Relaxed structures: Ibam SiS2(110) on P63mc CdSe(10-10)

5 cells of SiS2(110) on 5 of CdSe(10-10), with [1-10] along [2-423]; the film is strained by +1.4% and −1.1% in the plane and +0.0% along its normal. The learned potential PET-MAD placed the film on the substrate, for up to three pairs of terminations. DFT then relaxed up to 6 Å on each side of the interface, with the rest of the substrate held and the rest of the film rigid, and the same atoms of each slab alone.

The strained slab of Ibam SiS2(110) alone (80 S and 40 Si atoms), relaxed in r2SCAN+rVV10:
120
Lattice="-8.6569 7.0487 0 -4.3285 -14.0974 0 0 0 30.72" pbc="T T F"
S -3.759 -10.517 6.55
S -9.818 -9.108 6.551
S -6.357 -4.88 6.551
S -2.893 -0.649 6.552
S -8.954 0.76 6.551
S -6.585 -8.223 7.738
S -12.646 -6.811 7.738
S -3.124 -3.993 7.739
S -9.184 -2.583 7.738
S -5.722 1.646 7.738
Si -4.346 -11.802 8.14
Si -8.675 -8.28 8.142
Si -6.942 -6.165 8.141
Si -5.213 -4.05 8.142
Si -11.273 -2.639 8.142
Si -3.481 -1.935 8.142
Si -9.541 -0.525 8.142
Si -1.749 0.18 8.143
Si -7.811 1.588 8.142
Si -6.077 3.704 8.141
S -6.441 -11.852 8.518
S -2.98 -7.624 8.519
S -9.037 -6.215 8.518
S -5.577 -1.985 8.52
S -8.172 3.654 8.518
S -9.254 -9.571 9.731
S -5.792 -5.34 9.73
S -11.852 -3.93 9.73
S -2.33 -1.111 9.731
S -8.39 0.298 9.731
S -5.9 -8.772 11.376
S -11.96 -7.363 11.376
S -2.437 -4.543 11.376
S -8.497 -3.134 11.376
S -5.034 1.095 11.376
S -6.098 -12.138 12.515
S -2.636 -7.909 12.515
S -8.695 -6.5 12.515
S -5.233 -2.27 12.515
S -7.83 3.369 12.515
Si -6.45 -10.087 12.956
Si -4.717 -7.972 12.952
Si -10.777 -6.562 12.952
Si -2.988 -5.858 12.956
Si -9.047 -4.448 12.956
Si -1.255 -3.743 12.952
Si -7.314 -2.333 12.952
Si -5.585 -0.219 12.956
Si -3.852 1.896 12.952
Si -8.182 5.42 12.956
S -8.532 -10.15 13.394
S -5.069 -5.921 13.394
S -11.129 -4.511 13.394
S -1.606 -1.692 13.394
S -7.666 -0.282 13.394
S -5.279 -9.277 14.536
S -11.339 -7.867 14.536
S -1.816 -5.048 14.536
S -7.876 -3.638 14.536
S -4.413 0.591 14.536
S -5.514 -12.611 16.18
S -8.111 -6.972 16.18
S -4.649 -2.743 16.18
S -10.709 -1.333 16.18
S -7.246 2.896 16.18
S -8.321 -10.329 17.324
S -4.858 -6.1 17.324
S -10.918 -4.69 17.324
S -1.395 -1.87 17.324
S -7.455 -0.461 17.324
Si -4.343 -11.801 17.76
Si -8.673 -8.277 17.764
Si -6.94 -6.162 17.76
Si -5.21 -4.048 17.764
Si -11.27 -2.638 17.764
Si -3.477 -1.933 17.76
Si -9.537 -0.523 17.76
Si -1.747 0.181 17.764
Si -7.807 1.591 17.764
Si -6.074 3.706 17.76
S -4.695 -9.75 18.202
S -10.754 -8.34 18.202
S -7.292 -4.111 18.202
S -3.829 0.118 18.202
S -9.889 1.528 18.202
S -4.904 -13.106 19.344
S -7.502 -7.467 19.344
S -4.039 -3.238 19.344
S -10.099 -1.828 19.344
S -6.636 2.401 19.344
S -7.609 -10.913 20.991
S -4.146 -6.683 20.991
S -10.206 -5.274 20.991
S -6.743 -1.045 20.991
S -9.34 4.595 20.991
S -4.359 -10.041 22.203
S -10.419 -8.631 22.203
S -6.956 -4.402 22.203
S -3.493 -0.173 22.203
S -9.553 1.237 22.203
Si -6.455 -10.092 22.579
Si -4.721 -7.977 22.58
Si -10.781 -6.567 22.58
Si -2.992 -5.863 22.579
Si -9.052 -4.453 22.579
Si -1.259 -3.748 22.58
Si -7.319 -2.338 22.58
Si -5.589 -0.224 22.579
Si -3.856 1.891 22.58
Si -8.186 5.415 22.579
S -4.215 -13.672 22.981
S -6.812 -8.033 22.981
S -3.349 -3.804 22.981
S -9.409 -2.394 22.981
S -5.946 1.835 22.981
S -7.04 -11.377 24.17
S -3.577 -7.148 24.17
S -9.637 -5.739 24.17
S -6.174 -1.509 24.17
S -8.771 4.13 24.17
